Relaxed structures from a DFT study of Re on Al's site paired with one Al vacancy in Re2Al (I4/mmm)

They can include metastable forms and reference structures, such as a clean host or a free molecule. Learned potentials proposed many of the starting structures, and made any amorphous part.

A periodic cell (Al30Re65), relaxed in r2SCAN:
95
Lattice="0 -11.9363 0 -11.9363 0 0 -5.9681 -5.9681 -9.5668" pbc="T T T"
Al -14.913 -14.911 -9.559
Al -11.933 -14.907 -9.553
Al -5.994 -11.962 -9.55
Al -14.913 -11.936 -9.56
Al -8.957 -11.947 -9.564
Al -11.912 -17.882 -9.55
Al -8.95 -14.918 -9.544
Al -11.912 -11.976 -9.53
Re -16.407 -16.429 -7.962
Re -16.419 -10.45 -7.955
Re -7.453 -10.443 -7.955
Re -16.418 -7.457 -7.963
Re -13.418 -7.456 -7.953
Re -10.457 -7.472 -7.958
Re -7.449 -7.471 -7.965
Re -13.428 -16.419 -7.939
Re -10.415 -16.39 -7.907
Re -7.49 -16.39 -7.91
Re -10.399 -13.467 -7.874
Re -7.484 -13.452 -7.906
Re -16.403 -13.414 -7.948
Re -13.428 -13.422 -7.915
Re -13.422 -10.457 -7.942
Re -10.452 -10.454 -7.947
Re -5.943 -14.927 -6.454
Re -8.946 -6.002 -6.45
Re -14.935 -14.933 -6.383
Re -11.923 -14.929 -6.389
Re -14.936 -11.921 -6.365
Re -8.951 -11.922 -6.377
Re -5.971 -11.932 -6.389
Re -11.935 -8.951 -6.402
Re -8.948 -8.957 -6.416
Re -14.926 -8.949 -6.41
Re -5.967 -8.947 -6.405
Re -14.924 -5.975 -6.403
Re -11.929 -5.974 -6.387
Re -5.968 -5.979 -6.399
Re -11.925 -11.919 -6.346
Al -7.492 -13.5 -4.858
Al -10.359 -4.446 -4.859
Re -10.334 -13.488 -4.811
Re -13.469 -13.438 -4.775
Al -4.536 -13.427 -4.781
Al -13.433 -10.381 -4.781
Al -10.432 -10.38 -4.779
Al -7.441 -10.409 -4.779
Al -4.505 -10.415 -4.781
Al -13.427 -7.462 -4.781
Al -10.442 -7.466 -4.782
Al -7.461 -7.466 -4.787
Al -4.477 -7.462 -4.784
Al -13.44 -4.532 -4.786
Al -7.483 -4.457 -4.845
Al -4.502 -4.506 -4.789
Re -11.918 -11.93 -3.233
Re -8.941 -11.915 -3.183
Re -5.984 -11.937 -3.175
Re -2.993 -11.919 -3.193
Re -11.933 -8.951 -3.155
Re -2.99 -8.951 -3.163
Re -8.946 -8.945 -3.153
Re -5.971 -8.942 -3.167
Re -11.924 -5.957 -3.181
Re -8.948 -5.951 -3.193
Re -5.982 -5.967 -3.182
Re -2.992 -5.97 -3.169
Re -11.936 -3 -3.189
Re -5.992 -2.993 -3.19
Re -3.009 -3.005 -3.191
Re -8.95 -2.981 -3.131
Re -10.444 -10.448 -1.612
Re -7.452 -10.438 -1.608
Re -4.481 -10.438 -1.618
Re -1.496 -10.445 -1.618
Re -4.478 -7.46 -1.619
Re -1.495 -7.456 -1.624
Re -10.441 -7.445 -1.619
Re -7.458 -7.447 -1.612
Re -10.454 -4.486 -1.61
Re -7.45 -4.491 -1.597
Re -4.493 -4.484 -1.619
Re -1.495 -4.481 -1.624
Re -10.451 -1.481 -1.625
Re -7.45 -1.481 -1.611
Re -4.488 -1.495 -1.631
Re -1.496 -1.491 -1.648
Al -2.985 -11.942 -0.016
Al -0.024 -11.926 -0.002
Al -0.005 -8.948 -0.005
Al -11.936 -2.981 -0.017
Al -8.948 -2.985 -0.002
Al -5.975 -2.989 -0.003
Al -2.986 -2.984 -0.013
Al -8.946 -0.008 -0.007

A periodic cell (Al30Re65), relaxed in r2SCAN:
95
Lattice="0 -11.9363 0 -11.9363 0 0 -5.9681 -5.9681 -9.5668" pbc="T T T"
Al -14.916 -14.91 -9.56
Al -11.933 -14.912 -9.555
Al -8.953 -14.921 -9.563
Al -5.97 -14.908 -9.564
Al -14.906 -11.955 -9.554
Al -5.972 -11.977 -9.556
Al -11.938 -11.94 -9.554
Al -11.927 -8.955 -9.565
Re -16.417 -16.435 -7.984
Re -13.44 -16.421 -7.968
Re -10.439 -16.416 -7.958
Re -7.451 -16.43 -7.977
Re -7.463 -13.426 -7.952
Re -16.409 -10.459 -7.957
Re -13.439 -10.437 -7.965
Re -7.445 -10.426 -7.99
Re -13.441 -7.451 -7.985
Re -7.475 -7.455 -7.97
Re -16.403 -13.434 -7.933
Re -13.435 -13.423 -7.939
Re -10.435 -13.417 -7.945
Re -10.444 -10.445 -7.949
Re -16.428 -7.474 -7.926
Re -10.45 -7.449 -7.948
Re -14.928 -14.939 -6.386
Re -11.933 -14.916 -6.423
Re -8.943 -14.922 -6.401
Re -5.973 -14.94 -6.417
Re -14.897 -11.931 -6.357
Re -11.937 -11.921 -6.364
Re -8.958 -11.935 -6.385
Re -5.974 -11.931 -6.404
Re -14.909 -8.958 -6.408
Re -5.984 -8.959 -6.408
Re -11.947 -8.941 -6.417
Re -8.949 -8.95 -6.406
Re -14.917 -5.963 -6.4
Re -11.944 -5.962 -6.393
Re -8.949 -5.962 -6.402
Re -5.983 -5.963 -6.404
Al -7.424 -13.425 -4.788
Al -4.522 -13.428 -4.796
Al -7.473 -10.452 -4.771
Al -13.409 -10.407 -4.77
Al -10.431 -10.389 -4.794
Al -4.49 -10.419 -4.798
Al -13.432 -7.456 -4.788
Al -10.446 -7.459 -4.787
Al -7.459 -7.457 -4.798
Al -4.477 -7.463 -4.801
Al -13.402 -4.492 -4.758
Al -10.434 -4.499 -4.779
Al -7.472 -4.472 -4.763
Al -4.503 -4.508 -4.797
Re -13.429 -13.503 -4.709
Re -10.417 -13.45 -4.689
Re -11.918 -11.923 -3.182
Re -5.959 -11.918 -3.172
Re -2.996 -11.918 -3.192
Re -11.945 -8.935 -3.158
Re -8.933 -8.938 -3.171
Re -5.972 -8.946 -3.186
Re -2.985 -8.949 -3.173
Re -8.943 -5.982 -3.167
Re -5.973 -5.976 -3.176
Re -2.992 -5.979 -3.185
Re -5.96 -3.002 -3.164
Re -3.004 -3.012 -3.189
Re -8.991 -11.967 -3.089
Re -11.943 -5.976 -3.134
Re -8.969 -2.978 -3.123
Al -11.768 -2.837 -2.929
Re -10.437 -10.405 -1.654
Re -7.423 -1.485 -1.658
Re -7.446 -10.427 -1.609
Re -4.479 -10.432 -1.619
Re -1.492 -10.437 -1.61
Re -10.431 -7.461 -1.616
Re -7.452 -7.463 -1.609
Re -4.48 -7.464 -1.611
Re -1.51 -7.463 -1.614
Re -10.414 -4.507 -1.568
Re -7.446 -4.484 -1.6
Re -4.486 -4.493 -1.618
Re -1.515 -4.49 -1.631
Re -4.473 -1.488 -1.637
Re -1.514 -1.476 -1.604
Al -8.986 -11.969 -0.073
Re -11.891 -2.933 -0.097
Al -9.001 -2.909 -0.077
Al -11.861 -0.06 -0.096
Al -5.959 -11.93 -0.007
Al -2.993 -11.932 -0.018
Al -2.985 -5.965 -0.005
Al -3.025 -2.986 0

A periodic cell (Al30Re65), relaxed in r2SCAN:
95
Lattice="0 -11.9363 0 -11.9363 0 0 -5.9681 -5.9681 -9.5668" pbc="T T T"
Al -14.918 -14.924 -9.562
Al -8.955 -14.926 -9.555
Al -5.971 -14.917 -9.56
Al -5.973 -11.968 -9.558
Al -11.936 -11.94 -9.551
Al -11.926 -8.951 -9.562
Al -11.93 -14.914 -9.55
Re -16.415 -16.434 -7.972
Re -13.434 -16.419 -7.955
Re -7.465 -16.426 -7.953
Re -16.418 -10.452 -7.954
Re -13.434 -10.445 -7.958
Re -7.45 -10.428 -7.967
Re -13.438 -7.446 -7.97
Re -10.438 -16.422 -7.95
Re -16.402 -13.428 -7.947
Re -13.44 -13.423 -7.945
Re -10.433 -13.416 -7.939
Re -7.468 -13.422 -7.947
Re -10.437 -10.443 -7.949
Re -16.424 -7.47 -7.934
Re -7.476 -7.461 -7.944
Re -10.445 -7.441 -7.942
Re -14.934 -14.937 -6.389
Re -11.937 -14.909 -6.418
Re -8.944 -14.929 -6.389
Re -5.966 -14.932 -6.42
Re -14.897 -11.945 -6.356
Re -11.941 -11.913 -6.369
Re -8.967 -11.938 -6.367
Re -5.967 -11.933 -6.403
Re -14.917 -8.953 -6.406
Re -5.978 -8.958 -6.396
Re -11.943 -8.938 -6.421
Re -8.954 -8.949 -6.395
Re -14.912 -5.958 -6.384
Re -11.943 -5.955 -6.371
Re -8.964 -5.956 -6.377
Re -5.974 -5.969 -6.395
Al -7.411 -13.419 -4.794
Al -4.518 -13.427 -4.792
Al -13.433 -10.386 -4.793
Al -10.437 -10.386 -4.792
Al -7.458 -10.442 -4.777
Al -4.486 -10.425 -4.791
Al -13.434 -7.465 -4.785
Al -10.445 -7.467 -4.78
Al -7.459 -7.46 -4.787
Al -4.473 -7.463 -4.793
Al -7.443 -4.492 -4.783
Al -4.502 -4.502 -4.791
Re -13.419 -13.518 -4.719
Re -10.434 -13.482 -4.703
Al -13.367 -4.45 -4.707
Al -10.511 -4.443 -4.702
Re -11.972 -11.912 -3.266
Re -5.96 -11.919 -3.165
Re -2.994 -11.92 -3.198
Re -11.947 -8.947 -3.156
Re -8.934 -8.947 -3.161
Re -5.967 -8.945 -3.173
Re -2.988 -8.948 -3.165
Re -8.943 -5.982 -3.173
Re -5.964 -5.978 -3.167
Re -2.987 -5.978 -3.176
Re -8.917 -3.014 -3.204
Re -5.957 -2.997 -3.165
Re -3 -2.996 -3.179
Re -8.952 -11.932 -3.132
Re -11.945 -6.005 -3.118
Al -10.646 -1.673 -1.909
Re -1.464 -4.455 -1.678
Re -1.473 -1.51 -1.651
Re -10.443 -10.435 -1.645
Re -7.445 -10.432 -1.599
Re -4.473 -10.437 -1.61
Re -1.491 -10.445 -1.613
Re -10.43 -7.47 -1.617
Re -7.454 -7.458 -1.604
Re -4.473 -7.46 -1.6
Re -1.512 -7.471 -1.604
Re -10.455 -4.465 -1.646
Re -7.441 -4.483 -1.609
Re -4.48 -4.488 -1.616
Re -7.435 -1.487 -1.645
Re -4.472 -1.485 -1.632
Re -11.911 -2.95 -0.103
Al -2.97 -11.953 -0.029
Al -11.942 -11.94 -0.014
Al -8.959 -11.944 -0.033
Al -5.963 -11.933 -0.003
Al -8.96 -5.959 -0.013
Al -2.967 -5.947 -0.013
Al -8.95 -2.98 -0.016
Al -3.012 -2.985 0.001

A periodic cell (Al30Re65), relaxed in r2SCAN:
95
Lattice="0 -11.9363 0 -11.9363 0 0 -5.9681 -5.9681 -9.5668" pbc="T T T"
Al -6.046 -17.854 -9.558
Al -14.91 -14.901 -9.557
Al -8.961 -14.909 -9.558
Al -5.977 -14.902 -9.565
Al -14.913 -11.952 -9.557
Al -8.954 -11.943 -9.56
Al -5.974 -11.931 -9.565
Al -14.864 -9.015 -9.553
Al -11.916 -8.958 -9.566
Al -11.929 -14.9 -9.545
Al -11.929 -11.958 -9.545
Re -16.419 -7.469 -8.077
Re -16.419 -16.415 -7.987
Re -7.473 -16.4 -7.952
Re -16.421 -10.434 -7.99
Re -7.455 -10.434 -7.976
Re -13.425 -7.461 -7.987
Re -10.443 -7.459 -7.957
Re -7.454 -7.466 -7.992
Re -13.424 -16.405 -7.949
Re -10.438 -16.408 -7.945
Re -16.41 -13.431 -7.944
Re -13.431 -13.427 -7.907
Re -10.438 -13.427 -7.904
Re -7.466 -13.43 -7.943
Re -13.412 -10.458 -7.942
Re -10.441 -10.448 -7.946
Re -5.962 -8.937 -6.478
Re -11.935 -14.954 -6.371
Re -14.941 -14.945 -6.376
Re -8.94 -14.929 -6.359
Re -5.967 -14.932 -6.408
Re -14.944 -11.907 -6.391
Re -11.928 -11.907 -6.355
Re -8.931 -11.916 -6.382
Re -5.969 -11.92 -6.423
Re -14.933 -8.94 -6.442
Re -11.937 -8.942 -6.41
Re -8.938 -8.946 -6.422
Re -14.941 -5.987 -6.446
Re -11.94 -5.977 -6.411
Re -8.938 -5.979 -6.416
Re -5.962 -5.985 -6.441
Re -13.475 -13.431 -4.8
Al -7.406 -13.422 -4.783
Al -4.531 -13.425 -4.783
Al -13.433 -10.385 -4.778
Al -10.423 -10.377 -4.784
Al -7.443 -10.423 -4.781
Al -4.504 -10.399 -4.803
Al -13.444 -7.453 -4.797
Al -10.44 -7.455 -4.781
Al -7.446 -7.46 -4.803
Al -4.476 -7.459 -4.804
Al -13.441 -4.548 -4.784
Al -10.431 -4.549 -4.782
Al -7.446 -4.501 -4.775
Al -4.497 -4.524 -4.797
Re -10.406 -13.432 -4.739
Re -11.923 -11.922 -3.173
Re -5.964 -11.917 -3.161
Re -2.989 -11.925 -3.188
Re -11.945 -8.938 -3.162
Re -8.933 -8.942 -3.161
Re -5.969 -8.943 -3.18
Re -2.991 -8.942 -3.177
Re -5.966 -5.978 -3.177
Re -2.982 -5.967 -3.151
Re -11.955 -3.029 -3.202
Re -5.962 -3.004 -3.164
Re -2.996 -3.008 -3.184
Re -8.972 -11.957 -3.122
Re -11.947 -5.972 -3.141
Re -8.941 -5.97 -3.145
Re -8.963 -2.983 -3.139
Re -10.445 -10.415 -1.639
Re -7.443 -10.425 -1.598
Re -4.477 -10.43 -1.616
Re -1.506 -10.426 -1.613
Re -10.442 -7.462 -1.614
Re -7.447 -7.461 -1.603
Re -4.48 -7.462 -1.605
Re -1.501 -7.464 -1.605
Re -10.448 -4.489 -1.617
Re -7.435 -4.494 -1.597
Re -4.481 -4.486 -1.607
Re -1.487 -4.462 -1.587
Re -7.429 -1.495 -1.639
Re -4.472 -1.493 -1.631
Re -1.51 -1.496 -1.646
Al -10.602 -1.629 -1.464
Al -8.917 -11.902 -0.013
Al -5.951 -11.928 -0.002
Al -2.99 -11.938 -0.012
Al -2.971 -2.977 -0.011

A periodic cell (Al30Re65), relaxed in r2SCAN:
95
Lattice="0 -11.9363 0 -11.9363 0 0 -5.9681 -5.9681 -9.5668" pbc="T T T"
Al -5.967 -14.872 -9.563
Re -16.394 -16.407 -7.97
Re -13.426 -16.417 -7.954
Re -10.446 -16.417 -7.954
Re -7.478 -16.407 -7.97
Re -16.396 -13.422 -7.954
Re -13.437 -13.424 -7.97
Re -10.435 -13.424 -7.97
Re -7.475 -13.422 -7.955
Re -13.429 -10.443 -7.962
Re -10.442 -10.443 -7.961
Re -16.393 -7.474 -7.959
Re -7.478 -7.474 -7.959
Re -16.411 -10.44 -7.95
Re -7.46 -10.44 -7.95
Re -13.416 -7.457 -7.937
Re -10.455 -7.457 -7.937
Re -14.901 -14.919 -6.378
Re -11.936 -14.897 -6.408
Re -8.971 -14.919 -6.378
Re -5.968 -14.921 -6.425
Re -14.89 -11.949 -6.372
Re -11.936 -11.947 -6.398
Re -8.981 -11.95 -6.372
Re -5.968 -11.933 -6.415
Re -14.919 -8.955 -6.402
Re -11.936 -8.961 -6.387
Re -8.953 -8.955 -6.402
Re -5.968 -8.949 -6.404
Re -14.906 -5.955 -6.394
Re -11.936 -5.953 -6.367
Re -8.965 -5.955 -6.394
Re -5.967 -5.97 -6.437
Al -7.426 -13.43 -4.798
Al -4.509 -13.43 -4.799
Al -13.437 -10.412 -4.789
Al -10.434 -10.412 -4.789
Al -7.447 -10.433 -4.794
Al -4.489 -10.433 -4.793
Al -13.425 -7.47 -4.78
Al -10.447 -7.47 -4.78
Al -7.459 -7.455 -4.804
Al -4.476 -7.455 -4.804
Al -7.437 -4.491 -4.804
Al -4.498 -4.491 -4.804
Re -13.405 -13.451 -4.683
Re -10.467 -13.451 -4.683
Al -13.358 -4.428 -4.708
Al -10.513 -4.429 -4.708
Re -8.957 -11.932 -3.181
Re -5.968 -11.934 -3.181
Re -2.979 -11.932 -3.181
Re -8.946 -8.947 -3.18
Re -5.968 -8.939 -3.181
Re -2.989 -8.948 -3.18
Re -8.95 -5.969 -3.196
Re -5.967 -5.977 -3.192
Re -2.985 -5.969 -3.196
Re -8.947 -2.986 -3.173
Re -5.968 -2.99 -3.176
Re -2.988 -2.986 -3.173
Al -11.935 -11.973 -3.094
Re -11.936 -8.977 -3.12
Re -11.936 -6.004 -3.129
Re -10.477 -4.458 -1.676
Re -1.458 -4.458 -1.677
Re -10.417 -10.445 -1.58
Re -7.45 -10.443 -1.632
Re -4.485 -10.443 -1.632
Re -1.518 -10.445 -1.58
Re -10.417 -7.461 -1.622
Re -7.464 -7.45 -1.626
Re -4.471 -7.45 -1.626
Re -1.518 -7.461 -1.622
Re -7.452 -4.488 -1.635
Re -4.483 -4.488 -1.635
Re -10.425 -1.526 -1.595
Re -7.444 -1.489 -1.633
Re -4.491 -1.488 -1.633
Re -1.51 -1.525 -1.595
Al -5.968 -11.93 -0.001
Al -5.968 -8.955 -0.007
Al -8.931 -8.949 -0.006
Al -3.004 -8.949 -0.006
Al -5.967 -5.968 -0.004
Al 0.001 -5.971 0
Al -8.971 -5.94 -0.019
Al -2.964 -5.939 -0.019
Al -11.936 -3.031 -0.02
Al -8.939 -2.997 -0.019
Al -5.967 -2.985 -0.007
Al -2.996 -2.997 -0.019
Re -11.936 -0.03 -0.04
Al -8.906 -0.024 -0.012
Al -3.029 -0.023 -0.011

A periodic cell (Al30Re65), relaxed in r2SCAN:
95
Lattice="0 -11.9363 0 -11.9363 0 0 -5.9681 -5.9681 -9.5668" pbc="T T T"
Al -14.9 -17.876 -9.552
Al -8.972 -17.876 -9.552
Al -11.936 -14.968 -9.551
Al -14.933 -14.934 -9.552
Al -8.94 -14.934 -9.552
Al -5.968 -14.922 -9.564
Al -14.965 -11.961 -9.559
Al -8.907 -11.961 -9.559
Al -5.968 -8.956 -9.564
Al -14.94 -8.949 -9.565
Al -8.932 -8.949 -9.565
Re -11.936 -11.967 -9.53
Re -13.446 -13.463 -7.976
Re -10.426 -13.464 -7.975
Re -13.455 -10.445 -7.99
Re -10.417 -10.445 -7.99
Re -16.42 -16.425 -7.936
Re -13.395 -16.395 -7.894
Re -10.477 -16.395 -7.894
Re -7.452 -16.425 -7.936
Re -16.427 -13.426 -7.938
Re -7.445 -13.426 -7.937
Re -16.422 -10.444 -7.939
Re -7.45 -10.444 -7.938
Re -16.407 -7.451 -7.945
Re -13.455 -7.462 -7.948
Re -10.418 -7.462 -7.948
Re -7.465 -7.451 -7.945
Al -11.936 -11.974 -6.476
Re -11.936 -8.978 -6.45
Re -14.925 -14.924 -6.398
Re -8.947 -14.923 -6.398
Re -5.968 -14.927 -6.395
Re -14.915 -11.933 -6.389
Re -8.957 -11.933 -6.389
Re -5.968 -11.934 -6.39
Re -14.926 -8.948 -6.39
Re -8.946 -8.948 -6.39
Re -5.968 -8.94 -6.39
Re -14.922 -5.97 -6.374
Re -11.936 -6.005 -6.441
Re -8.95 -5.97 -6.374
Re -5.968 -5.978 -6.379
Re -13.406 -13.452 -4.887
Re -10.468 -13.452 -4.887
Al -13.358 -4.429 -4.863
Al -10.514 -4.429 -4.862
Al -7.427 -13.43 -4.772
Al -4.509 -13.431 -4.772
Al -13.437 -10.412 -4.781
Al -10.435 -10.413 -4.782
Al -7.447 -10.434 -4.777
Al -4.489 -10.434 -4.777
Al -13.425 -7.471 -4.791
Al -10.447 -7.471 -4.791
Al -7.459 -7.455 -4.766
Al -4.476 -7.455 -4.766
Al -7.438 -4.491 -4.766
Al -4.498 -4.491 -4.767
Re -8.981 -11.95 -3.199
Re -11.936 -11.948 -3.173
Re -5.968 -11.934 -3.156
Re -2.954 -11.95 -3.199
Re -11.936 -8.962 -3.183
Re -8.953 -8.955 -3.169
Re -2.983 -8.955 -3.169
Re -5.968 -8.949 -3.167
Re -11.936 -5.953 -3.203
Re -8.966 -5.955 -3.177
Re -2.97 -5.955 -3.177
Re -11.936 -2.962 -3.162
Re -8.97 -2.983 -3.193
Re -2.965 -2.984 -3.193
Re -5.968 -5.971 -3.134
Re -5.968 -2.985 -3.145
Re -10.442 -10.444 -1.609
Re -7.461 -10.441 -1.621
Re -4.475 -10.441 -1.621
Re -1.494 -10.444 -1.609
Re -10.456 -7.458 -1.633
Re -7.478 -7.475 -1.612
Re -4.458 -7.475 -1.612
Re -1.48 -7.458 -1.633
Re -10.446 -4.481 -1.616
Re -7.478 -4.471 -1.6
Re -4.458 -4.471 -1.6
Re -1.49 -4.482 -1.616
Re -10.435 -1.488 -1.6
Re -7.475 -1.486 -1.616
Re -4.46 -1.486 -1.616
Re -1.501 -1.489 -1.601
Al -11.936 -5.962 -0.003
Al -5.968 -2.936 -0.008
Al -5.968 -0.004 -0.004
Al 0 -0.001 0

A periodic cell (Al30Re65), relaxed in r2SCAN:
95
Lattice="0 -11.9363 0 -11.9363 0 0 -5.9681 -5.9681 -9.5668" pbc="T T T"
Al -14.922 -14.909 -9.56
Al -8.955 -14.902 -9.553
Al -5.968 -14.897 -9.561
Al -14.91 -11.964 -9.553
Al -5.971 -11.986 -9.554
Al -14.897 -8.973 -9.565
Al -11.937 -14.904 -9.547
Al -8.96 -11.963 -9.55
Al -11.936 -11.95 -9.541
Re -16.431 -16.437 -8.001
Re -13.429 -16.406 -7.955
Re -10.435 -16.418 -7.967
Re -7.452 -16.434 -7.992
Re -16.432 -10.444 -7.984
Re -10.427 -10.44 -7.963
Re -7.452 -10.446 -7.98
Re -16.423 -7.467 -7.976
Re -13.439 -7.459 -7.979
Re -10.426 -7.46 -7.998
Re -16.41 -13.429 -7.936
Re -13.435 -13.43 -7.918
Re -10.439 -13.429 -7.913
Re -7.46 -13.429 -7.927
Re -13.435 -10.453 -7.945
Re -7.444 -7.48 -7.92
Re -5.962 -14.95 -6.408
Re -14.935 -14.939 -6.386
Re -11.942 -14.945 -6.387
Re -8.939 -14.949 -6.388
Re -14.924 -11.936 -6.364
Re -11.938 -11.911 -6.375
Re -8.947 -11.923 -6.37
Re -5.962 -11.928 -6.388
Re -14.927 -8.95 -6.409
Re -8.958 -8.956 -6.406
Re -5.96 -8.964 -6.391
Re -11.931 -8.938 -6.429
Re -14.93 -5.965 -6.413
Re -11.932 -5.98 -6.429
Re -8.953 -5.967 -6.409
Re -5.957 -5.961 -6.399
Al -7.406 -13.435 -4.787
Al -4.518 -13.433 -4.775
Al -13.435 -10.383 -4.789
Al -10.463 -10.388 -4.778
Al -7.455 -10.423 -4.78
Al -4.464 -10.442 -4.761
Al -13.434 -7.451 -4.797
Al -10.436 -7.455 -4.796
Al -7.463 -7.456 -4.791
Al -4.474 -7.453 -4.793
Al -13.435 -4.525 -4.782
Al -10.46 -4.528 -4.779
Al -7.453 -4.502 -4.78
Al -4.463 -4.478 -4.759
Re -13.465 -13.438 -4.684
Re -10.414 -13.44 -4.738
Re -11.972 -11.88 -3.191
Re -8.954 -11.915 -3.189
Re -5.975 -11.908 -3.157
Re -11.935 -8.918 -3.168
Re -8.95 -8.94 -3.166
Re -5.964 -8.943 -3.177
Re -2.997 -8.928 -3.166
Re -11.933 -5.976 -3.162
Re -8.943 -5.978 -3.163
Re -5.961 -5.968 -3.167
Re -2.996 -5.973 -3.153
Re -11.965 -3.004 -3.201
Re -8.947 -3.017 -3.188
Re -5.973 -3.015 -3.153
Re -2.953 -11.952 -3.108
Re -2.962 -2.966 -3.104
Al -10.464 -1.514 -1.713
Re -7.472 -1.493 -1.653
Re -4.508 -1.488 -1.659
Re -10.453 -10.417 -1.617
Re -7.455 -10.421 -1.608
Re -4.486 -10.419 -1.601
Re -1.497 -10.388 -1.639
Re -10.439 -7.455 -1.613
Re -7.448 -7.461 -1.603
Re -4.486 -7.459 -1.596
Re -1.497 -7.451 -1.613
Re -10.44 -4.492 -1.593
Re -7.452 -4.492 -1.597
Re -4.484 -4.488 -1.586
Re -1.482 -4.491 -1.605
Al -2.952 -11.966 -0.072
Re -11.937 -2.945 -0.095
Al -2.908 -2.904 -0.092
Al -0.101 -0.086 -0.114
Al -8.915 -11.897 0
Al -5.976 -11.929 -0.011
Al -5.975 -2.99 0
